Relaxed structures: P-3m1 PtSe2(0001) on Pnma Ca3AsN(110)

6 cells of PtSe2(0001) on 1 of Ca3AsN(110), with [1-100] along [001]; the film is strained by +3.8% and +3.7% in the plane and −5.5% along its normal. The learned potential PET-MAD placed the film on the substrate, for up to three pairs of terminations. DFT then relaxed up to 6 Å on each side of the interface, with the rest of the substrate held and the rest of the film rigid, and the same atoms of each slab alone.

The interface (18 As, 54 Ca, 18 N, 18 Pt and 36 Se atoms), relaxed in r2SCAN+rVV10:
144
Lattice="6.6993 0 0 0 11.616 0 0 0 51.84" pbc="T T F"
Ca 2.179 4.772 6.519
As 3.215 2.034 6.602
Ca 6.288 2.009 6.558
Ca 1.976 11.051 6.728
N 0.11 0.193 7.743
N 3.345 5.866 7.877
Ca 5.165 6.952 8.492
Ca 4.697 0.66 8.927
As 0.128 4.133 9.014
Ca 3.795 3.954 9.071
Ca 1.471 1.48 9.186
As 3.205 9.725 9.181
Ca 1.928 6.864 9.305
Ca 0.169 9.959 9.261
N 6.632 7.852 10.302
N 3.402 2.002 10.466
Ca 4.771 8.713 11.505
Ca 6.439 5.832 11.623
As 0.012 0.045 11.783
Ca 3.112 0.061 11.787
Ca 5.226 2.654 11.752
Ca 1.874 3.228 11.829
As 3.343 5.928 11.833
Ca 1.475 8.758 12.024
N 0 3.938 13.13
N 3.35 9.746 13.13
Ca 5.224 10.733 14.237
As 3.356 1.948 14.428
Ca 4.825 4.647 14.432
Ca 0.234 2.014 14.522
Ca 3.583 7.788 14.474
Ca 1.475 5.155 14.563
As 0.006 7.854 14.568
Ca 1.874 10.685 14.759
N 0 0.056 15.865
N 3.35 5.864 15.865
Ca 4.825 1.043 16.971
As 6.693 3.874 17.162
Ca 5.224 6.574 17.167
Ca 6.466 9.715 17.209
Ca 3.116 3.94 17.256
Ca 1.874 7.081 17.298
As 3.343 9.781 17.303
Ca 1.475 0.996 17.493
N 3.35 1.983 18.6
N 0 7.791 18.6
Ca 5.224 2.97 19.706
Ca 3.583 0.025 19.943
As 3.356 5.801 19.897
Ca 4.825 8.501 19.902
As 0.006 0.092 20.037
Ca 0.234 5.867 19.991
Ca 1.475 9.008 20.032
Ca 1.874 2.922 20.228
N 0 3.909 21.334
N 3.35 9.717 21.334
Ca 4.825 4.897 22.441
As 6.693 7.727 22.631
Ca 5.224 10.427 22.636
Ca 6.466 1.952 22.678
Ca 3.116 7.794 22.725
As 3.343 2.018 22.772
Ca 1.874 10.934 22.767
Ca 1.475 4.849 22.962
N 0 0.028 24.069
N 3.35 5.836 24.069
Ca 5.224 6.823 25.175
As 3.393 9.639 25.215
Ca 4.752 0.676 25.338
Ca 3.553 3.904 25.399
As 6.668 3.935 25.404
Ca 1.402 1.326 25.466
Ca 0.293 9.756 25.587
Ca 1.932 6.887 25.699
N 3.254 1.948 26.783
N 0.071 7.739 26.917
Ca 4.743 8.721 27.794
Ca 5.233 2.55 27.927
Ca 6.491 5.628 27.908
As 3.483 5.829 27.984
Ca 2.826 11.544 28.066
As 6.51 11.499 28.115
Ca 1.914 3.315 28.252
Ca 1.51 8.486 28.891
N 3.31 9.67 29.196
N 6.532 3.78 29.385
As 3.488 1.879 30.433
Ca 4.719 4.667 30.528
Ca 0.255 1.982 30.722
Ca 4.529 10.608 30.68
Se 2.914 1.935 32.828
Se 6.177 7.752 32.834
Se 2.875 5.83 32.853
Se 2.828 9.638 32.9
Se 6.194 11.597 32.93
Se 6.171 3.9 32.961
Pt 0.615 5.827 34.123
Pt 3.969 7.74 34.137
Pt 0.602 9.663 34.144
Pt 3.946 11.581 34.14
Pt 0.549 1.939 34.167
Pt 3.951 3.902 34.151
Se 1.721 0.025 35.342
Se 1.719 3.857 35.338
Se 4.932 1.936 35.428
Se 5.092 5.848 35.397
Se 1.728 7.735 35.357
Se 5.078 9.642 35.397
Se 6.177 0.001 37.793
Se 2.827 1.937 37.793
Se 6.177 3.873 37.793
Se 2.827 5.809 37.793
Se 6.177 7.745 37.793
Se 2.827 9.681 37.793
Pt 3.941 0.003 39.022
Pt 0.592 1.939 39.022
Pt 3.941 3.875 39.022
Pt 0.592 5.811 39.022
Pt 3.941 7.747 39.022
Pt 0.592 9.683 39.022
Se 1.71 0.003 40.249
Se 5.06 1.939 40.249
Se 1.71 3.875 40.249
Se 5.06 5.811 40.249
Se 1.71 7.747 40.249
Se 5.06 9.683 40.249
Se 2.824 1.933 42.867
Se 6.173 3.869 42.867
Se 2.824 5.805 42.867
Se 6.173 7.741 42.867
Se 2.824 9.677 42.867
Se 6.173 11.613 42.867
Pt 0.59 1.934 44.084
Pt 3.94 3.87 44.084
Pt 0.59 5.806 44.084
Pt 3.94 7.742 44.084
Pt 0.59 9.678 44.084
Pt 3.94 11.614 44.084
Se 5.056 1.933 45.313
Se 1.706 3.869 45.313
Se 5.056 5.805 45.313
Se 1.706 7.741 45.313
Se 5.056 9.677 45.313
Se 1.706 11.613 45.313

The slab of Pnma Ca3AsN(110) alone (18 As, 54 Ca and 18 N atoms), relaxed in r2SCAN+rVV10:
90
Lattice="6.6993 0 0 0 11.616 0 0 0 38.4" pbc="T T F"
Ca 2.179 4.772 7.145
As 3.215 2.034 7.228
Ca 6.288 2.009 7.184
Ca 1.976 11.051 7.354
N 0.11 0.193 8.369
N 3.345 5.866 8.503
Ca 5.165 6.952 9.118
Ca 4.697 0.66 9.553
As 0.128 4.133 9.64
Ca 3.795 3.954 9.697
Ca 1.471 1.48 9.812
As 3.205 9.725 9.807
Ca 1.928 6.864 9.931
Ca 0.169 9.959 9.887
N 6.632 7.852 10.928
N 3.402 2.002 11.092
Ca 4.771 8.713 12.131
Ca 6.439 5.832 12.249
As 0.012 0.045 12.409
Ca 3.112 0.061 12.413
Ca 5.226 2.654 12.379
Ca 1.874 3.228 12.455
As 3.343 5.928 12.46
Ca 1.475 8.758 12.65
N 0 3.938 13.757
N 3.35 9.746 13.757
Ca 5.224 10.733 14.863
As 3.356 1.948 15.054
Ca 0.234 2.014 15.148
Ca 4.825 4.647 15.059
Ca 3.583 7.788 15.1
Ca 1.475 5.155 15.189
As 0.006 7.854 15.194
Ca 1.874 10.685 15.385
N 0 0.056 16.491
N 3.35 5.864 16.491
Ca 4.825 1.043 17.598
As 6.693 3.874 17.788
Ca 5.224 6.574 17.793
Ca 6.466 9.715 17.834
Ca 3.116 3.94 17.882
Ca 1.874 7.081 17.924
As 3.343 9.781 17.929
Ca 1.475 0.996 18.119
N 3.35 1.983 19.226
N 0 7.791 19.226
Ca 5.224 2.97 20.332
As 3.356 5.801 20.523
Ca 4.825 8.501 20.528
Ca 3.583 0.025 20.569
Ca 0.234 5.867 20.617
As 0.006 0.092 20.663
Ca 1.475 9.008 20.658
Ca 1.874 2.922 20.854
N 0 3.909 21.96
N 3.35 9.717 21.96
Ca 4.825 4.897 23.067
Ca 6.466 1.952 23.304
As 6.693 7.727 23.257
Ca 5.224 10.427 23.262
As 3.343 2.018 23.398
Ca 3.116 7.794 23.352
Ca 1.874 10.934 23.393
Ca 1.475 4.849 23.588
N 0 0.028 24.695
N 3.35 5.836 24.695
Ca 5.224 6.823 25.801
Ca 4.732 0.684 25.933
As 3.376 9.627 25.902
Ca 3.587 3.892 26.018
Ca 1.422 1.331 26.08
As 6.689 3.941 26.064
Ca 0.272 9.749 26.174
Ca 1.92 6.855 26.303
N 3.283 1.947 27.374
N 0.064 7.738 27.542
Ca 4.771 8.739 28.477
Ca 5.213 2.477 28.621
Ca 6.514 5.622 28.554
As 3.486 5.858 28.652
Ca 2.876 0.012 28.76
As 6.567 11.454 28.826
Ca 1.985 3.308 28.89
Ca 1.547 8.601 29.312
N 3.366 9.718 29.938
N 6.559 3.775 30.084
Ca 4.676 4.513 31.082
As 3.461 1.92 31.244
Ca 0.389 1.953 31.262
Ca 4.561 10.832 31.264

The strained slab of P-3m1 PtSe2(0001) alone (18 Pt and 36 Se atoms), relaxed in r2SCAN+rVV10:
54
Lattice="6.6993 0 0 0 11.616 0 0 0 25.6" pbc="T T F"
Se 6.185 0.004 6.543
Se 2.835 1.94 6.543
Se 6.185 3.876 6.542
Se 2.835 5.812 6.543
Se 6.185 7.748 6.543
Se 2.836 9.684 6.543
Pt 3.952 0.004 7.781
Pt 0.602 1.94 7.781
Pt 3.952 3.876 7.781
Pt 0.602 5.812 7.781
Pt 3.951 7.748 7.781
Pt 0.602 9.684 7.781
Se 1.718 0.004 9
Se 5.068 1.94 9.001
Se 1.718 3.876 9.001
Se 5.068 5.812 9.001
Se 1.718 7.748 9.001
Se 5.068 9.684 9
Se 6.177 0.009 11.575
Se 2.828 1.945 11.575
Se 6.177 3.881 11.575
Se 2.828 5.817 11.575
Se 6.177 7.753 11.575
Se 2.828 9.689 11.575
Pt 3.942 0.011 12.804
Pt 0.592 1.947 12.804
Pt 3.942 3.883 12.804
Pt 0.592 5.819 12.804
Pt 3.942 7.755 12.804
Pt 0.592 9.691 12.804
Se 1.71 0.01 14.031
Se 5.06 1.946 14.031
Se 1.71 3.882 14.031
Se 5.06 5.818 14.031
Se 1.71 7.754 14.031
Se 5.06 9.69 14.031
Se 6.174 0.004 16.65
Se 2.824 1.94 16.65
Se 6.174 3.876 16.65
Se 2.824 5.812 16.65
Se 6.174 7.748 16.65
Se 2.824 9.684 16.65
Pt 3.94 0.005 17.867
Pt 0.591 1.941 17.867
Pt 3.94 3.877 17.867
Pt 0.591 5.813 17.867
Pt 3.94 7.749 17.867
Pt 0.591 9.685 17.867
Se 1.707 0.005 19.096
Se 5.057 1.941 19.096
Se 1.707 3.877 19.096
Se 5.057 5.813 19.096
Se 1.707 7.749 19.096
Se 5.057 9.685 19.096

The interface (18 As, 54 Ca, 18 N, 18 Pt and 36 Se atoms), relaxed in r2SCAN+rVV10:
144
Lattice="6.6993 0 0 0 11.616 0 0 0 53.76" pbc="T T F"
Ca 2.893 4.901 7.333
As 3.323 2.11 7.804
Ca 6.506 2.101 7.884
Ca 4.428 11.029 7.966
N 6.348 0.128 8.902
N 3.537 5.907 9.062
Ca 5.571 6.505 9.731
Ca 1.729 1.141 10.236
Ca 0.223 9.886 10.248
Ca 3.531 3.939 10.325
As 0.072 3.805 10.468
Ca 2.235 7.081 10.472
As 3.271 9.95 10.466
Ca 5.044 0.949 10.617
N 0.052 7.795 11.43
N 3.346 2.026 11.762
Ca 4.846 8.756 12.682
Ca 6.551 5.821 12.853
As 0.003 11.6 13.021
Ca 3.079 0.074 13.071
Ca 5.183 2.758 13.065
Ca 1.874 3.228 13.07
As 3.343 5.928 13.075
Ca 1.475 8.758 13.266
N 0 3.938 14.372
N 3.35 9.746 14.372
Ca 5.224 10.733 15.479
As 3.356 1.948 15.669
Ca 4.825 4.647 15.674
Ca 3.583 7.788 15.716
Ca 0.234 2.014 15.763
Ca 1.475 5.155 15.805
As 0.006 7.854 15.81
Ca 1.874 10.685 16
N 0 0.056 17.107
N 3.35 5.864 17.107
Ca 4.825 1.043 18.213
As 6.693 3.874 18.404
Ca 5.224 6.574 18.409
Ca 3.116 3.94 18.498
Ca 1.874 7.081 18.539
Ca 6.466 9.715 18.45
As 3.343 9.781 18.544
Ca 1.475 0.996 18.735
N 3.35 1.983 19.841
N 0 7.791 19.841
Ca 5.224 2.97 20.948
As 3.356 5.801 21.138
Ca 4.825 8.501 21.143
Ca 3.583 0.025 21.185
Ca 0.234 5.867 21.233
As 0.006 0.092 21.279
Ca 1.475 9.008 21.274
Ca 1.874 2.922 21.469
N 0 3.909 22.576
N 3.35 9.717 22.576
Ca 4.825 4.897 23.682
Ca 6.466 1.952 23.919
As 6.693 7.727 23.873
Ca 5.224 10.427 23.878
As 3.343 2.018 24.013
Ca 3.116 7.794 23.967
Ca 1.874 10.934 24.008
Ca 1.475 4.849 24.204
N 0 0.028 25.31
N 3.35 5.836 25.31
Ca 5.224 6.823 26.417
As 3.363 9.685 26.477
Ca 1.532 1.249 26.58
Ca 3.641 3.9 26.577
Ca 4.888 0.75 26.652
As 6.667 3.95 26.655
Ca 0.232 9.749 26.843
Ca 1.856 6.827 27.008
N 3.34 1.968 27.957
N 6.68 7.771 28.242
Ca 1.729 3.247 29.026
Ca 4.547 8.628 29.051
Ca 2.96 0.001 29.247
As 6.537 0.008 29.275
As 3.37 5.727 29.274
Ca 5.075 2.84 29.381
Ca 6.35 5.745 29.446
Ca 1.283 8.87 30.157
N 3.269 9.758 30.468
N 0.266 3.786 30.646
As 3.375 1.965 31.639
Ca 0.314 1.752 31.696
Ca 1.943 4.752 31.882
Ca 4.551 10.718 31.899
Se 0.576 6.993 33.928
Se 0.495 10.85 33.893
Se 3.793 1.345 33.95
Se 3.938 8.842 34.006
Se 0.519 3.171 34.148
Se 3.964 5.082 34.058
Pt 1.692 8.915 35.196
Pt 5.013 10.799 35.225
Pt 1.605 1.199 35.263
Pt 5.001 3.165 35.328
Pt 1.706 5.095 35.295
Pt 5.069 6.989 35.282
Se 2.783 10.866 36.401
Se 6.035 1.134 36.47
Se 2.78 3.118 36.529
Se 2.82 7.024 36.488
Se 6.221 8.87 36.509
Se 6.181 5.115 36.57
Se 3.91 1.194 38.91
Se 0.561 3.13 38.91
Se 3.91 5.066 38.91
Se 0.561 7.002 38.91
Se 3.91 8.938 38.91
Se 0.561 10.874 38.91
Pt 1.675 1.196 40.139
Pt 5.024 3.132 40.139
Pt 1.675 5.068 40.139
Pt 5.024 7.004 40.139
Pt 1.675 8.94 40.139
Pt 5.024 10.876 40.139
Se 6.143 1.196 41.365
Se 2.793 3.132 41.365
Se 6.143 5.068 41.365
Se 2.793 7.004 41.365
Se 6.143 8.94 41.365
Se 2.793 10.876 41.365
Se 3.907 1.189 43.984
Se 0.557 3.125 43.984
Se 3.907 5.061 43.984
Se 0.557 6.997 43.984
Se 3.907 8.933 43.984
Se 0.557 10.869 43.984
Pt 1.673 1.19 45.201
Pt 5.023 3.126 45.201
Pt 1.673 5.062 45.201
Pt 5.023 6.998 45.201
Pt 1.673 8.934 45.201
Pt 5.023 10.87 45.201
Se 6.139 1.19 46.43
Se 2.789 3.126 46.43
Se 6.139 5.062 46.43
Se 2.789 6.998 46.43
Se 6.139 8.934 46.43
Se 2.789 10.87 46.43

The slab of Pnma Ca3AsN(110) alone (18 As, 54 Ca and 18 N atoms), relaxed in r2SCAN+rVV10:
90
Lattice="6.6993 0 0 0 11.616 0 0 0 38.4" pbc="T T F"
Ca 2.893 4.901 6.875
As 3.323 2.11 7.346
Ca 6.506 2.101 7.426
Ca 4.428 11.029 7.508
N 6.348 0.128 8.444
N 3.537 5.907 8.604
Ca 5.571 6.505 9.273
Ca 1.729 1.141 9.778
Ca 0.223 9.886 9.79
Ca 3.531 3.939 9.867
As 0.072 3.805 10.01
Ca 2.235 7.081 10.014
As 3.271 9.95 10.008
Ca 5.044 0.949 10.159
N 0.052 7.795 10.972
N 3.346 2.026 11.304
Ca 4.846 8.756 12.224
Ca 6.551 5.821 12.395
Ca 3.079 0.074 12.613
Ca 5.183 2.758 12.607
Ca 1.874 3.228 12.612
As 3.343 5.928 12.617
As 0.003 11.6 12.563
Ca 1.475 8.758 12.808
N 0 3.938 13.914
N 3.35 9.746 13.914
Ca 5.224 10.733 15.021
As 3.356 1.948 15.211
Ca 4.825 4.647 15.216
Ca 0.234 2.014 15.305
Ca 1.475 5.155 15.347
Ca 3.583 7.788 15.258
As 0.006 7.854 15.352
Ca 1.874 10.685 15.542
N 0 0.056 16.649
N 3.35 5.864 16.649
Ca 4.825 1.043 17.755
As 6.693 3.874 17.946
Ca 3.116 3.94 18.04
Ca 5.224 6.574 17.951
Ca 6.466 9.715 17.992
Ca 1.874 7.081 18.081
As 3.343 9.781 18.086
Ca 1.475 0.996 18.277
N 3.35 1.983 19.383
N 0 7.791 19.383
Ca 5.224 2.97 20.49
Ca 3.583 0.025 20.727
As 3.356 5.801 20.68
Ca 4.825 8.501 20.685
As 0.006 0.092 20.821
Ca 0.234 5.867 20.774
Ca 1.475 9.008 20.816
Ca 1.874 2.922 21.011
N 0 3.909 22.118
N 3.35 9.717 22.118
Ca 4.825 4.897 23.224
As 6.693 7.727 23.415
Ca 5.224 10.427 23.42
Ca 6.466 1.952 23.461
Ca 3.116 7.794 23.509
As 3.343 2.018 23.555
Ca 1.874 10.934 23.55
Ca 1.475 4.849 23.746
N 0 0.028 24.852
N 3.35 5.836 24.852
Ca 5.224 6.823 25.959
Ca 1.615 1.223 26.072
As 3.348 9.693 26.08
Ca 4.936 0.798 26.241
Ca 3.639 3.903 26.16
As 6.684 3.933 26.22
Ca 0.199 9.753 26.331
Ca 1.869 6.828 26.507
N 3.343 1.959 27.506
N 6.685 7.78 27.766
Ca 1.64 3.07 28.604
Ca 4.576 8.633 28.649
As 3.419 5.713 28.76
Ca 2.994 0.061 28.89
As 6.546 0.051 28.935
Ca 6.444 5.698 28.922
Ca 4.939 2.825 29.081
Ca 1.298 8.923 29.467
N 3.278 9.727 30.113
N 0.359 3.884 30.324
Ca 2.301 4.62 31.234
Ca 0.301 1.936 31.402
As 3.36 1.917 31.462
Ca 4.373 10.833 31.534
